Relaxed surfaces of ZnGa2O4 (Fd-3m)

Miller indices refer to the conventional cell with roughly a = 8.3 Å. A slab's termination, or an adsorbate's site, needn't be the most stable one. Unless it was free, the lattice is the bulk crystal's, which may come from another functional.

A (100) slab with OH added as an adsorbate (Ga16HO33Zn8, net moment 1 μB), relaxed in HSE06+D4 with the first 29 atoms held:
58
Lattice="8.3281 0 0 0 8.3281 0 0 0 22.2681" pbc="T T F"
Zn 7.287 1.041 6.352
O 2.177 0.185 6.646
O 4.069 1.897 6.646
O 6.431 4.26 6.646
O 8.143 6.151 6.646
O 0.183 2.265 6.66
O 6.063 8.145 6.66
O 1.922 4.004 6.849
O 4.324 6.406 6.849
Ga 2.19 2.088 6.856
Ga 0.006 4.272 6.856
Ga 6.24 6.138 6.856
Ga 4.056 8.322 6.856
Zn 5.202 3.126 7.633
Zn 1.044 7.284 7.633
O 1.96 2.181 8.805
O 0.099 4.042 8.805
Ga 2.096 4.178 8.773
Ga 4.15 6.232 8.773
O 6.147 6.368 8.805
O 4.286 8.229 8.805
O 8.208 0.12 8.892
O 6.366 1.962 8.892
O 4.072 4.256 8.878
O 2.174 6.154 8.878
Ga 0.019 2.101 8.955
Ga 6.227 8.309 8.955
Zn 3.123 1.041 9.884
Zn 7.287 5.205 9.884
Ga 4.157 4.178 10.829
O 2.183 4.264 10.803
O 4.065 6.146 10.799
Ga 2.097 6.239 10.83
O 6.353 0.108 10.899
O 8.214 1.969 10.893
Ga 6.24 2.08 10.946
O 4.274 2.202 10.93
O 6.131 4.053 10.934
O 0.12 6.356 10.93
O 1.971 8.213 10.934
Ga 8.326 8.323 10.948
Zn 1.044 3.127 12.041
Zn 5.177 7.26 12.088
Ga 2.127 0.089 12.849
Ga 4.123 2.006 12.845
Ga 6.337 4.212 12.849
Ga 8.253 6.208 12.846
O 6.007 2.334 12.937
O 4.233 4.085 12.887
O 2.006 6.313 12.885
O 0.25 8.091 12.936
O 3.989 0.124 13.072
O 2.249 1.989 13.08
O 8.236 4.333 13.08
O 6.37 6.073 13.071
Zn 2.871 4.955 13.833
O 2.433 4.5 15.542
H 1.754 3.816 15.564
